Relaxed structures from a DFT study of these cases:
- an O vacancy with added S near the interface of amorphous SiO2 on amorphous InGaZnO4 (model 2)
- an O vacancy near the interface of amorphous SiO2 on amorphous InGaZnO4 (model 2)

They can include metastable forms and reference structures, such as a clean host or a free molecule. Learned potentials proposed many of the starting structures, and made any amorphous part.

A periodic cell (Ga20In20O149SSi35Zn20, charge +3, net moment 1 μB), relaxed in r2SCAN:
245
Lattice="11 0 0 0 11 0 0 0 26.7144" pbc="T T T"
In 8.372 5.75 0.04
In 0.03 9.041 0.068
Zn 9.014 1.181 0.198
O 6.985 1.456 0.172
O 3.547 9.026 0.182
O 7.231 3.95 0.549
Zn 10.737 3.52 0.577
O 6.718 6.892 0.757
Zn 5.866 0.137 0.88
O 6.815 9.478 0.881
Ga 2.571 10.496 1.1
O 9.764 10.595 1.056
Zn 2.671 7.538 1.228
O 9.76 7.898 1.346
Zn 2.35 2.535 1.678
O 3.953 6.197 1.679
O 4.242 0.055 1.79
O 9.557 2.408 1.789
O 1.458 9.176 1.823
O 1.032 4.061 1.989
O 9.102 5.357 2.054
O 1.629 0.831 2.191
Zn 10.719 6.569 2.313
In 8.441 9.222 2.29
Zn 10.554 0.734 2.466
In 7.895 3.433 2.559
In 5.716 6.63 2.575
O 1.495 6.83 2.932
O 3.437 3.249 3.048
In 2.824 5.215 3.157
O 6.623 2.015 3.399
Ga 4.606 10.234 3.436
O 7.462 7.629 3.458
O 8.983 10.834 3.533
O 6.771 5.059 3.626
Ga 1.646 8.587 3.627
O 3.562 8.736 3.698
O 6.418 10.165 3.747
In 0.069 3.595 3.757
Ga 8.506 5.986 3.794
Zn 4.819 2.363 3.992
O 0.124 1.59 4.182
Zn 1.944 0.835 4.29
O 9.152 4.04 4.348
Ga 7.34 0.668 4.449
O 4.448 6.214 4.404
O 10.076 6.741 4.388
O 3.902 0.58 4.491
O 0.913 10.002 4.628
O 1.54 4.633 5.046
Zn 6.924 8.639 5.134
Zn 10.079 10.962 5.169
Ga 5.755 5.127 5.309
Ga 3.747 7.684 5.425
O 1.821 7.777 5.528
O 4.61 3.597 5.609
O 8.673 1.26 5.668
O 5.066 8.977 5.952
Ga 2.777 3.593 6.066
In 0.275 6.34 6.053
O 6.67 6.726 6.133
O 8.405 9.532 6.058
O 6.227 0.936 6.199
O 2.308 1.785 6.165
In 9.01 3.222 6.334
O 7.07 4.219 6.381
In 4.367 0.005 6.491
Ga 1.136 9.444 6.468
O 10.991 10.924 6.919
O 9.585 5.273 7.002
O 3.978 6.643 7.009
Zn 6.105 2.697 7.178
Zn 7.869 0.371 7.319
O 10.855 2.937 7.3
Ga 7.789 5.793 7.291
O 2.72 9.899 7.26
Ga 0.9 1.445 7.37
Zn 5.559 7.697 7.494
O 10.928 8.308 7.477
Ga 9.116 8.851 7.581
O 2.796 4.062 7.836
O 7.973 2.263 8.106
O 1.075 6.075 8.152
Ga 2.966 5.9 8.325
O 8.37 7.356 8.341
Zn 10.978 4.478 8.412
O 4.469 0.638 8.546
Zn 3.364 2.488 8.839
O 8.363 10.107 8.771
O 5.41 3.098 8.936
O 1.707 1.409 9.029
O 7.157 5.318 9.029
O 5.441 8.749 9.013
Ga 0.685 7.791 9.25
In 3.565 9.721 9.165
O 2.582 7.754 9.537
Ga 8.607 2.676 9.783
O 4.135 5.719 9.79
Ga 8.696 6.179 9.811
O 9.507 4.382 9.919
Ga 5.663 4.672 9.896
O 10.009 1.524 10.052
O 0.386 9.499 10.103
Zn 9.777 10.602 10.053
In 5.375 1.364 10.364
O 10.469 6.888 10.378
In 6.976 8.946 10.354
Ga 0.734 2.001 10.463
O 1.221 3.804 10.654
O 3.785 2.649 10.795
O 3.455 10.591 11.03
O 7.372 2.155 11.091
Ga 3.732 7.08 11.103
Zn 10.874 5.029 11.236
O 7.942 7.141 11.196
O 6.061 10.646 11.303
O 8.665 9.786 11.54
Ga 2.838 3.93 11.635
O 5.97 4.753 11.707
In 1.547 10.124 11.722
O 5.349 7.89 11.801
O 0.907 1.137 12.06
O 3.095 5.683 12.255
In 9.597 8.07 12.329
O 2.746 8.268 12.255
In 7.533 0.38 12.562
Zn 6.936 3.396 12.691
In 4.391 9.671 12.738
In 6.7 6.409 12.801
S 10.779 5.896 13.235
Zn 1.712 7.054 13.301
O 0.31 9.026 13.273
O 2.637 3.39 13.377
O 6.17 1.873 13.536
O 7.988 4.743 13.648
O 9.017 0.742 13.839
O 10.286 3.443 13.805
O 2.426 10.469 13.759
In 0.959 2.121 13.875
O 8.141 7.627 13.853
O 5.678 10.492 14.121
In 3.531 4.998 14.318
O 5.272 6.265 14.394
Si 1.137 9.836 14.482
Si 9.067 4.092 14.708
Si 5.617 0.982 14.796
O 0.18 0.058 14.983
Si 9.536 0.011 15.16
O 2.292 6.469 15.159
O 4.143 1.462 15.263
O 8.977 9.517 15.323
Si 8.164 8.135 15.406
O 8.17 3.004 15.487
O 1.666 2.493 15.701
Si 5.304 7.245 15.729
O 4.052 8.278 15.661
O 1.441 8.86 15.715
O 6.601 8.164 15.831
O 9.758 4.984 15.883
O 6.593 1.069 16.095
Si 2.566 7.773 16.118
Si 3.168 2.369 16.173
O 3.918 3.926 16.174
O 9.204 0.81 16.509
O 8.874 7.258 16.534
Si 7.952 1.827 16.566
O 5.098 6.186 16.933
Si 9.334 5.857 17.187
Si 4.648 4.726 17.462
O 3.126 1.913 17.698
O 2.552 7.564 17.691
O 5.886 3.853 17.931
O 8.148 5.105 17.982
O 7.964 2.414 18.06
O 10.503 6.18 18.245
O 0.713 0.774 18.456
Si 7.374 3.82 18.581
O 3.594 4.862 18.645
Si 1.982 1.764 18.832
O 1.371 3.191 19.276
Si 2.56 7.938 19.273
O 9.842 9.765 19.32
O 2.977 9.47 19.542
Si 10.823 0.049 19.621
Si 10.837 6.555 19.796
O 1.106 7.546 19.826
O 2.859 1.097 20.021
O 3.627 7.041 20.066
O 7.376 3.829 20.186
Si 3.78 5.448 20.16
O 9.884 1.13 20.406
O 9.671 7.423 20.529
O 0.126 5.152 20.572
Si 2.527 10.625 20.595
Si 1.252 3.986 20.684
O 5.258 5.223 20.689
Si 9.266 8.987 20.669
O 0.929 10.522 20.695
O 7.671 9.049 21.02
O 2.661 4.711 21.051
Si 6.479 4.455 21.38
O 0.978 2.854 21.809
Si 9.365 0.591 21.852
O 9.789 9.976 21.909
O 7.744 0.541 21.979
O 3.148 10.519 22.056
O 7.329 5.514 22.23
O 5.849 3.279 22.285
Si 7.203 10.013 22.266
O 5.612 9.886 22.355
O 10.027 1.515 23
Si 4.378 10.631 23.064
Si 0.456 2.256 23.199
O 4.865 1.119 23.446
O 9.595 4.954 23.405
O 8.868 7.395 23.402
Si 8.26 5.884 23.484
Si 5.29 2.652 23.635
O 7.781 9.692 23.767
O 1.389 1.21 24.049
O 3.936 3.387 24.213
O 0.477 3.474 24.26
O 0.913 6.018 24.291
Si 8.86 8.667 24.402
O 3.89 9.936 24.438
Si 10.766 4.886 24.489
O 6.445 2.849 24.777
O 3.197 7.35 24.833
O 7.516 5.635 24.884
O 10.264 9.25 24.894
Si 2.03 6.375 25.401
Si 4.004 8.649 25.385
O 5.583 8.292 25.461
Si 1.206 1.257 25.662
Si 3.447 3.536 25.736
O 8.182 8.111 25.813
O 10.212 4.911 26.044
O 2.714 4.961 25.951
O 10.787 1.815 26.218
O 2.374 2.355 26.288
O 1.53 10.8 26.294
Si 6.346 2.912 26.386
Si 6.746 8.225 26.542
O 1.278 7.155 26.615
O 4.742 3.184 26.707

A periodic cell (Ga20In20O149SSi35Zn20, charge +4), relaxed in r2SCAN:
245
Lattice="11 0 0 0 11 0 0 0 26.7144" pbc="T T T"
In 8.395 5.749 0.053
In 0.036 9.033 0.073
Zn 9.043 1.18 0.215
O 7.024 1.454 0.178
O 3.554 9.008 0.18
O 7.264 3.943 0.547
Zn 10.771 3.52 0.572
O 6.734 6.885 0.762
Zn 5.905 0.141 0.887
O 6.822 9.463 0.905
Ga 2.599 10.492 1.101
O 9.761 10.576 1.06
Zn 2.679 7.543 1.24
O 9.776 7.874 1.351
Zn 2.381 2.523 1.672
O 3.965 6.211 1.693
O 4.274 0.036 1.786
O 9.604 2.427 1.827
O 1.476 9.172 1.83
O 1.072 4.061 1.985
O 9.124 5.346 2.086
O 1.666 0.819 2.206
Zn 10.732 6.563 2.331
In 8.458 9.21 2.297
Zn 10.577 0.717 2.467
In 7.913 3.434 2.568
In 5.744 6.622 2.587
O 1.515 6.833 2.921
O 3.461 3.24 3.05
In 2.838 5.204 3.156
O 6.641 2.002 3.382
Ga 4.628 10.225 3.435
O 7.489 7.618 3.478
O 6.792 5.05 3.645
Ga 1.656 8.585 3.643
O 9.017 10.816 3.551
In 0.05 3.574 3.714
O 3.57 8.734 3.706
Ga 8.53 5.974 3.829
O 6.436 10.157 3.765
Zn 4.849 2.36 3.993
O 0.163 1.592 4.216
Zn 1.966 0.849 4.286
Ga 7.36 0.67 4.448
O 9.171 4.042 4.399
O 4.476 6.207 4.411
O 10.102 6.729 4.432
O 3.912 0.578 4.486
O 0.928 10.003 4.632
O 1.546 4.621 5.032
Zn 6.946 8.634 5.149
Zn 10.106 10.991 5.172
Ga 5.785 5.123 5.333
Ga 3.758 7.677 5.421
O 1.822 7.761 5.538
O 4.628 3.591 5.607
O 8.694 1.269 5.662
Ga 2.791 3.579 6.03
O 5.076 8.964 5.957
In 0.298 6.271 6.087
O 8.396 9.52 6.134
O 6.24 0.927 6.189
O 2.297 1.784 6.162
O 6.713 6.738 6.165
In 9.064 3.218 6.398
O 7.096 4.223 6.416
Ga 1.15 9.445 6.462
In 4.388 10.989 6.477
O 10.994 10.931 6.916
O 4.005 6.627 7.001
O 9.625 5.245 7.111
Zn 6.126 2.686 7.206
Zn 7.867 0.326 7.303
Ga 7.826 5.796 7.32
O 2.731 9.9 7.253
Ga 0.89 1.46 7.37
O 10.861 2.96 7.488
Zn 5.566 7.698 7.506
O 10.964 8.346 7.539
Ga 9.134 8.828 7.64
O 2.778 4.037 7.808
O 7.984 2.212 8.088
O 1.125 6.1 8.172
Ga 2.991 5.844 8.273
O 8.487 7.302 8.426
O 4.462 0.663 8.523
Zn 0.045 4.487 8.684
Zn 3.333 2.467 8.795
O 8.354 10.074 8.828
O 1.691 1.321 9.034
O 5.406 3.084 8.957
O 7.061 5.388 9.03
O 5.434 8.766 9.016
Ga 0.765 7.827 9.227
In 3.583 9.789 9.165
O 2.606 7.883 9.592
Ga 8.507 2.605 9.779
O 4.078 5.744 9.786
Ga 5.586 4.661 9.88
Ga 8.582 6.099 9.906
O 9.941 1.507 10.13
Zn 9.747 10.595 10.109
O 9.3 4.313 10.162
O 10.652 6.618 10.298
In 6.971 8.986 10.345
O 0.249 9.356 10.3
In 5.221 1.408 10.415
Ga 0.709 1.944 10.428
O 0.959 3.788 10.711
O 3.643 2.761 10.763
O 3.432 10.719 11.023
O 7.272 2.149 11.104
Ga 3.736 7.141 11.082
O 8.006 7.239 11.229
O 5.994 10.674 11.306
Ga 2.658 4.022 11.588
O 8.564 9.911 11.62
O 5.939 4.811 11.685
O 5.37 7.913 11.789
In 1.559 10.143 11.752
Zn 10.3 4.163 11.885
S 10.82 6.427 11.943
O 0.841 1.109 12.05
O 3.006 5.774 12.224
O 2.828 8.403 12.265
In 7.424 0.483 12.583
Zn 6.885 3.444 12.644
In 9.454 8.394 12.64
In 4.433 9.754 12.701
In 6.683 6.436 12.763
Zn 1.653 7.218 13.19
O 2.519 3.495 13.345
O 0.369 9.003 13.433
O 6.071 1.984 13.531
O 8.118 4.701 13.491
O 10.348 3.439 13.665
O 8.941 0.764 13.849
O 2.371 10.622 13.797
In 1.023 2.052 13.873
O 8.138 7.462 13.965
O 5.654 10.593 14.133
In 3.44 5.083 14.284
O 5.262 6.26 14.387
Si 9.149 4.083 14.622
Si 1.146 9.937 14.577
Si 5.541 1.091 14.796
O 0.106 0.113 15.014
O 2.123 6.598 15.023
Si 9.463 0.016 15.149
O 4.055 1.542 15.236
O 8.96 9.472 15.158
O 8.319 3.01 15.482
Si 8.132 8.112 15.469
O 4.014 8.257 15.609
O 1.601 2.56 15.709
O 9.796 5.116 15.709
Si 5.278 7.249 15.72
O 6.567 8.19 15.849
O 1.486 9.026 15.844
O 6.514 1.235 16.081
Si 2.517 7.813 16.09
Si 3.107 2.448 16.179
O 3.849 4.006 16.159
O 9.057 0.699 16.532
Si 7.933 1.86 16.555
O 8.882 7.317 16.62
O 5.075 6.219 16.941
Si 9.381 5.857 17.119
Si 4.633 4.752 17.454
O 2.545 7.485 17.644
O 3.109 1.962 17.691
O 5.899 3.884 17.858
O 8.193 5.07 17.864
O 7.963 2.429 18.051
O 10.55 6.121 18.191
O 0.711 0.781 18.438
Si 7.376 3.848 18.538
O 3.613 4.839 18.667
Si 1.979 1.767 18.833
Si 2.554 7.912 19.223
O 1.366 3.187 19.292
O 9.841 9.768 19.29
O 2.962 9.451 19.468
Si 10.829 0.043 19.602
Si 10.837 6.531 19.751
O 1.1 7.528 19.779
O 2.87 1.072 19.993
O 3.624 7.039 20.037
O 7.366 3.902 20.137
Si 3.774 5.449 20.177
O 9.902 1.123 20.402
O 9.659 7.408 20.455
O 0.108 5.144 20.558
Si 9.27 8.973 20.632
Si 2.541 10.593 20.553
Si 1.241 3.987 20.694
O 5.24 5.237 20.741
O 0.941 10.498 20.662
O 7.681 9.035 21.008
O 2.641 4.727 21.06
Si 6.485 4.464 21.378
Si 9.384 0.572 21.845
O 0.976 2.857 21.822
O 9.808 9.953 21.878
O 7.763 0.523 21.967
O 3.175 10.47 22.009
O 7.347 5.505 22.236
O 5.89 3.257 22.27
Si 7.219 9.998 22.257
O 5.632 9.862 22.362
O 10.045 1.483 23.002
Si 4.384 10.611 23.044
Si 0.464 2.244 23.208
O 4.862 1.108 23.411
O 9.615 4.952 23.411
O 8.876 7.384 23.406
Si 8.273 5.869 23.493
Si 5.314 2.632 23.618
O 7.813 9.687 23.756
O 1.405 1.202 24.056
O 3.968 3.378 24.207
O 0.474 3.454 24.279
O 0.938 6 24.296
Si 8.876 8.656 24.404
O 3.889 9.923 24.423
Si 10.784 4.879 24.497
O 6.467 2.815 24.769
O 3.222 7.335 24.833
O 7.538 5.621 24.895
O 10.294 9.222 24.885
Si 2.055 6.362 25.405
Si 4.018 8.641 25.377
O 5.601 8.303 25.467
Si 1.232 1.252 25.669
Si 3.481 3.528 25.73
O 8.196 8.123 25.821
O 2.742 4.949 25.954
O 10.231 4.915 26.055
O 10.816 1.808 26.243
O 2.407 2.345 26.289
O 1.548 10.795 26.305
Si 6.378 2.905 26.379
O 1.302 7.147 26.617
Si 6.759 8.223 26.551
O 4.775 3.179 26.704

A periodic cell (Ga20In20O149SSi35Zn20, charge +4), relaxed in r2SCAN:
245
Lattice="11 0 0 0 11 0 0 0 26.7144" pbc="T T T"
O 4.749 3.215 0.02
In 8.428 5.857 0.12
In 0.021 9.031 0.058
Zn 9.041 1.191 0.205
O 7.019 1.525 0.185
O 3.52 9.016 0.157
Zn 10.763 3.541 0.563
O 7.237 4.021 0.591
O 6.686 6.937 0.769
Zn 5.894 0.216 0.888
O 6.764 9.51 0.914
O 9.742 10.564 1.023
Ga 2.577 10.483 1.081
Zn 2.679 7.523 1.225
O 9.734 7.819 1.289
Zn 2.376 2.503 1.683
O 3.952 6.185 1.716
O 4.261 0.026 1.774
O 9.62 2.424 1.837
O 1.47 9.158 1.83
O 1.077 4.045 1.979
O 9.136 5.335 2.104
O 1.653 0.8 2.19
In 8.434 9.186 2.247
Zn 10.723 6.585 2.353
Zn 10.569 0.676 2.453
In 7.912 3.424 2.555
In 5.724 6.609 2.601
O 1.502 6.814 2.951
O 3.417 3.195 3.116
In 2.813 5.177 3.156
O 6.651 1.963 3.354
Ga 4.637 10.179 3.4
O 7.484 7.595 3.457
O 9.014 10.765 3.517
O 6.785 5.03 3.641
Ga 1.7 8.559 3.632
In 0.035 3.502 3.68
O 3.606 8.678 3.722
Ga 8.527 5.96 3.829
O 6.435 10.117 3.777
Zn 4.858 2.305 3.97
O 0.162 1.53 4.216
Zn 1.977 0.788 4.256
Ga 7.377 0.63 4.419
O 9.171 4.024 4.376
O 10.079 6.75 4.436
O 3.933 0.52 4.47
O 4.454 6.15 4.467
O 0.977 9.94 4.654
O 1.535 4.576 5.021
Zn 6.974 8.601 5.14
Zn 10.098 10.889 5.149
Ga 5.802 5.07 5.321
Ga 3.78 7.611 5.487
O 8.703 1.226 5.63
O 4.664 3.526 5.604
O 1.858 7.696 5.585
Ga 2.807 3.506 5.952
In 0.32 6.239 6.036
O 5.107 8.888 5.989
O 2.332 1.708 6.123
O 6.734 6.701 6.133
O 8.454 9.484 6.088
O 6.261 0.891 6.185
In 9.051 3.172 6.341
O 7.119 4.198 6.413
In 4.428 10.913 6.447
Ga 1.19 9.375 6.492
O 10.986 10.833 6.902
O 9.661 5.223 7.037
O 4.026 6.595 7.143
Zn 6.145 2.649 7.173
Zn 7.904 0.334 7.282
Ga 0.891 1.373 7.284
O 10.88 2.88 7.326
Ga 7.872 5.784 7.276
O 2.779 9.835 7.266
Zn 5.645 7.637 7.531
O 0.026 8.306 7.623
Ga 9.219 8.842 7.598
O 2.784 3.933 7.742
O 8.031 2.211 8.099
Ga 2.974 5.694 8.299
O 1.133 6.049 8.251
O 8.511 7.327 8.364
O 4.538 0.584 8.506
Zn 0.075 4.393 8.468
Zn 3.358 2.303 8.657
O 8.438 10.099 8.781
O 1.685 1.198 8.937
O 5.445 3.081 8.921
O 7.038 5.488 8.986
O 5.503 8.735 9.024
In 3.639 9.712 9.164
Ga 0.708 7.69 9.346
Ga 8.597 2.664 9.777
Ga 5.653 4.654 9.829
O 2.571 7.88 9.756
Ga 8.631 6.165 9.855
O 9.405 4.4 9.95
O 3.88 5.456 9.979
O 10.038 1.573 10.128
Zn 9.825 10.676 10.059
Ga 0.834 1.992 10.341
In 7.081 9.034 10.271
In 5.332 1.379 10.358
O 1.219 3.832 10.352
O 0.196 9.299 10.442
O 3.598 2.511 10.601
O 10.514 6.771 10.56
O 7.334 2.189 11.086
O 3.53 10.592 11.059
Ga 2.942 4.139 11.227
Zn 10.855 4.924 11.238
Ga 3.552 7.129 11.25
O 7.939 7.237 11.201
O 6.118 10.662 11.337
O 8.681 9.889 11.543
O 5.976 4.794 11.618
In 1.634 10.076 11.747
O 5.289 7.782 11.782
O 1.048 1.123 11.923
In 9.756 8.193 12.114
O 2.516 5.839 12.207
In 7.657 0.531 12.482
O 2.844 8.426 12.512
Zn 6.66 3.429 12.738
In 4.617 9.636 12.665
In 6.674 6.435 12.786
O 3.319 3.416 12.919
S 0.223 4.77 13.398
O 0.395 8.848 13.448
In 2.148 1.805 13.504
O 6.149 1.804 13.528
Zn 1.633 7.238 13.491
O 7.706 4.789 13.767
O 8.844 7.325 13.783
O 2.188 10.725 13.848
O 9.02 0.877 13.875
O 10.101 3.714 13.938
O 4.935 5.993 14.188
In 3.106 4.891 14.313
O 5.506 10.473 14.283
Si 1.044 9.863 14.627
Si 5.543 0.992 14.815
Si 8.808 4.257 14.845
O 6.643 7.699 14.878
O 4.019 1.55 15.132
Si 8.255 8.011 15.132
O 8.57 9.575 15.055
O 1.937 3.03 15.178
O 10.948 10.821 15.249
Si 9.344 10.996 15.166
O 2.174 6.528 15.264
Si 5.291 6.984 15.433
O 8.109 3.038 15.584
O 4.18 8.139 15.626
O 1.677 8.994 15.803
O 9.52 5.222 15.918
Si 3.178 2.565 16.105
O 6.377 1.241 16.182
O 4.033 3.977 16.237
Si 2.685 7.806 16.186
O 8.924 0.699 16.546
Si 7.82 1.855 16.649
O 8.58 7.438 16.605
O 5.414 6.118 16.791
Si 9.148 6.058 17.268
O 2.754 1.905 17.457
Si 4.778 4.794 17.479
O 2.732 7.63 17.757
O 7.973 2.46 18.13
O 5.885 3.841 18.09
O 8.081 5.19 18.107
O 10.376 6.393 18.245
O 0.529 0.823 18.436
O 3.671 5.074 18.588
Si 7.388 3.853 18.701
Si 1.799 1.805 18.754
O 1.275 3.256 19.214
Si 2.596 8.006 19.337
O 9.778 9.79 19.374
O 3.003 9.535 19.614
Si 10.733 0.088 19.654
Si 10.818 6.664 19.798
O 1.093 7.643 19.764
O 2.796 1.169 19.853
Si 3.794 5.504 20.167
O 3.589 7.094 20.208
O 7.423 3.852 20.302
O 9.808 1.174 20.44
O 0.136 5.237 20.514
Si 1.22 4.033 20.643
O 9.684 7.482 20.624
Si 2.507 10.747 20.57
O 5.266 5.233 20.697
Si 9.231 9.031 20.742
O 0.909 10.616 20.68
O 2.667 4.686 20.971
O 7.637 9.083 21.081
Si 6.457 4.47 21.449
O 0.929 2.912 21.78
Si 9.314 0.646 21.898
O 7.694 0.589 22.021
O 9.765 10.039 21.957
O 3.151 10.792 22.025
O 5.803 3.268 22.303
O 7.249 5.535 22.341
Si 7.149 10.062 22.305
O 5.557 9.931 22.364
O 9.998 1.577 23.023
Si 4.342 10.7 23.084
Si 0.438 2.307 23.19
O 9.573 5.019 23.426
O 8.797 7.449 23.431
O 4.909 1.122 23.6
Si 8.226 5.926 23.552
Si 5.295 2.677 23.689
O 7.737 9.755 23.804
O 1.375 1.256 24.036
O 3.932 3.412 24.238
O 0.463 3.517 24.254
O 0.908 6.047 24.29
Si 8.816 8.723 24.427
O 3.783 9.911 24.377
Si 10.753 4.927 24.5
O 6.462 2.944 24.803
O 3.214 7.323 24.827
O 10.251 9.269 24.884
O 7.542 5.689 24.98
Si 2.029 6.378 25.402
O 5.567 8.358 25.442
Si 3.976 8.655 25.354
Si 1.207 1.272 25.652
Si 3.447 3.552 25.761
O 8.151 8.202 25.85
O 2.692 4.965 25.976
O 10.222 4.946 26.062
O 10.793 1.837 26.22
O 2.386 2.353 26.296
O 1.521 10.812 26.286
Si 6.367 2.987 26.413
O 1.285 7.17 26.613
Si 6.701 8.272 26.554

A periodic cell (Ga20In20O149SSi35Zn20, charge +2), relaxed in r2SCAN:
245
Lattice="11 0 0 0 11 0 0 0 26.7144" pbc="T T T"
In 0.009 9.012 0.041
In 8.439 5.799 0.1
O 3.543 9.019 0.149
Zn 9.053 1.147 0.235
O 7.026 1.457 0.173
O 7.275 3.954 0.55
Zn 10.774 3.501 0.58
O 6.731 6.899 0.754
Zn 5.907 0.16 0.919
O 6.795 9.467 0.906
O 9.756 10.523 0.994
Ga 2.569 10.482 1.085
Zn 2.687 7.528 1.217
O 9.743 7.777 1.271
Zn 2.403 2.514 1.701
O 3.973 6.21 1.703
O 4.254 0.029 1.769
O 9.614 2.414 1.838
O 1.462 9.142 1.806
O 1.077 4.058 1.984
O 1.647 0.817 2.145
O 9.117 5.314 2.116
In 8.497 9.199 2.241
Zn 10.733 6.548 2.333
Zn 10.601 0.676 2.426
In 7.92 3.432 2.571
In 5.745 6.632 2.59
O 1.493 6.803 2.972
O 3.493 3.261 3.057
In 2.84 5.204 3.162
O 6.641 1.988 3.352
Ga 4.596 10.233 3.426
O 7.49 7.623 3.465
O 8.963 10.763 3.547
Ga 1.655 8.568 3.616
In 0.036 3.536 3.692
O 6.786 5.051 3.661
O 3.561 8.726 3.708
Ga 8.523 5.975 3.841
O 6.386 10.157 3.777
Zn 4.866 2.363 4.009
Zn 1.952 0.792 4.203
O 0.202 1.602 4.272
Ga 7.397 0.642 4.389
O 9.181 4.052 4.42
O 4.473 6.217 4.43
O 3.882 0.597 4.455
O 10.068 6.76 4.465
O 0.955 9.977 4.614
Zn 10.123 0.071 5.126
O 1.54 4.586 5.064
Zn 6.92 8.66 5.12
Ga 5.782 5.133 5.344
Ga 3.748 7.685 5.431
O 8.647 1.297 5.64
O 4.631 3.603 5.636
O 1.818 7.747 5.575
Ga 2.794 3.549 6.049
O 5.042 8.98 5.978
In 0.312 6.246 6.052
O 6.172 0.947 6.205
O 6.72 6.749 6.172
O 8.298 9.528 6.202
O 2.401 1.744 6.296
In 9.058 3.189 6.399
O 7.101 4.233 6.433
Ga 1.131 9.441 6.447
In 4.312 0.048 6.458
O 10.981 10.908 6.916
O 4.015 6.632 7.024
O 9.644 5.221 7.136
Zn 7.821 0.32 7.246
Zn 6.115 2.686 7.196
Ga 7.838 5.798 7.312
O 2.707 9.9 7.268
Ga 0.9 1.412 7.374
O 10.859 2.91 7.513
Zn 5.578 7.731 7.49
O 10.954 8.359 7.576
Ga 9.127 8.842 7.648
O 2.749 4.031 7.836
O 7.983 2.188 8.104
O 1.136 6.115 8.185
Ga 2.995 5.828 8.265
O 8.513 7.294 8.43
O 4.45 0.664 8.555
Zn 0.072 4.482 8.612
Zn 3.299 2.431 8.785
O 8.341 10.07 8.863
O 5.403 3.105 8.963
O 7.053 5.413 9.035
O 1.661 1.264 9.072
O 5.409 8.725 9.056
Ga 0.747 7.817 9.235
In 3.582 9.796 9.156
O 2.573 7.927 9.656
Ga 8.497 2.608 9.772
O 4.058 5.755 9.803
Ga 5.58 4.682 9.869
Ga 8.588 6.095 9.898
Zn 9.735 10.612 10.111
O 9.918 1.518 10.206
O 9.266 4.309 10.198
O 10.672 6.576 10.318
In 6.977 9.015 10.326
In 5.238 1.441 10.387
Ga 0.699 1.936 10.442
O 0.167 9.297 10.399
O 0.954 3.774 10.742
O 3.62 2.735 10.771
O 3.415 10.695 11.039
O 7.267 2.166 11.123
Ga 3.726 7.16 11.088
O 8.018 7.255 11.217
O 5.985 10.699 11.307
Ga 2.661 4.015 11.584
O 8.543 9.936 11.643
O 5.934 4.835 11.688
O 5.368 7.924 11.809
In 1.554 10.124 11.755
Zn 10.288 4.129 11.882
S 10.823 6.396 11.962
O 0.832 1.091 12.066
O 3.003 5.774 12.23
O 2.834 8.401 12.324
In 7.425 0.506 12.58
Zn 6.885 3.468 12.633
In 9.484 8.396 12.561
In 6.696 6.463 12.749
In 4.444 9.769 12.687
Zn 1.638 7.207 13.197
O 2.536 3.494 13.354
O 8.119 4.711 13.515
O 0.36 8.993 13.465
O 6.094 2.013 13.563
O 10.342 3.416 13.677
O 2.351 10.648 13.819
O 8.911 0.763 13.892
In 1.049 2.038 13.871
O 8.162 7.505 13.942
O 5.649 10.611 14.14
In 3.457 5.094 14.262
O 5.279 6.262 14.39
Si 9.153 4.075 14.627
Si 1.137 9.94 14.59
Si 5.552 1.105 14.804
O 0.099 0.114 15.041
O 2.133 6.595 15.036
Si 9.458 0.022 15.181
O 4.066 1.56 15.242
O 8.969 9.483 15.241
O 8.309 3.028 15.511
Si 8.145 8.116 15.457
O 4.025 8.261 15.615
O 1.608 2.57 15.712
O 9.822 5.097 15.717
Si 5.29 7.255 15.715
O 6.578 8.195 15.836
O 1.498 9.03 15.858
O 6.514 1.234 16.104
Si 2.527 7.815 16.09
Si 3.116 2.47 16.173
O 3.863 4.025 16.158
O 9.069 0.726 16.562
Si 7.93 1.869 16.575
O 8.866 7.287 16.606
O 5.094 6.234 16.947
Si 9.398 5.847 17.115
Si 4.644 4.767 17.454
O 2.562 7.483 17.645
O 3.126 1.988 17.687
O 5.912 3.908 17.87
O 8.229 5.058 17.89
O 7.948 2.427 18.076
O 10.574 6.138 18.173
O 0.729 0.79 18.416
Si 7.385 3.855 18.561
O 3.623 4.851 18.667
Si 1.99 1.779 18.82
Si 2.573 7.915 19.222
O 1.374 3.196 19.282
O 9.859 9.772 19.258
O 2.986 9.455 19.454
Si 10.845 0.047 19.579
Si 10.85 6.54 19.739
O 1.119 7.53 19.779
O 2.885 1.081 19.973
O 3.641 7.045 20.039
O 7.372 3.917 20.158
Si 3.783 5.452 20.182
O 9.921 1.133 20.37
O 9.669 7.419 20.427
O 0.111 5.149 20.54
Si 2.557 10.602 20.536
Si 9.278 8.986 20.607
O 0.96 10.5 20.631
Si 1.242 3.99 20.69
O 5.244 5.231 20.75
O 7.688 9.046 20.964
O 2.64 4.736 21.053
Si 6.483 4.459 21.408
Si 9.388 0.581 21.811
O 0.978 2.855 21.806
O 9.818 9.968 21.838
O 7.766 0.534 21.903
O 3.193 10.487 21.985
Si 7.232 10.007 22.225
O 5.879 3.231 22.26
O 7.32 5.486 22.292
O 5.643 9.865 22.317
O 10.039 1.494 22.968
Si 4.402 10.602 23.029
Si 0.459 2.247 23.202
O 4.89 1.09 23.414
O 9.614 4.974 23.413
O 8.829 7.399 23.378
Si 8.263 5.88 23.542
Si 5.325 2.619 23.629
O 7.836 9.725 23.714
O 1.398 1.204 24.037
O 3.973 3.359 24.198
O 0.466 3.46 24.255
O 0.948 5.989 24.279
Si 8.875 8.669 24.382
O 3.889 9.898 24.381
Si 10.78 4.884 24.501
O 6.481 2.821 24.765
O 3.224 7.326 24.807
O 10.313 9.183 24.832
O 7.569 5.639 24.953
Si 2.062 6.353 25.392
O 5.593 8.297 25.447
Si 4.011 8.635 25.366
Si 1.232 1.244 25.66
Si 3.486 3.514 25.727
O 8.175 8.188 25.799
O 2.758 4.941 25.931
O 10.251 4.908 26.059
O 10.816 1.807 26.22
O 2.413 2.336 26.267
O 1.55 10.779 26.261
Si 6.398 2.916 26.383
Si 6.746 8.236 26.542
O 1.31 7.127 26.601
O 4.787 3.178 26.69
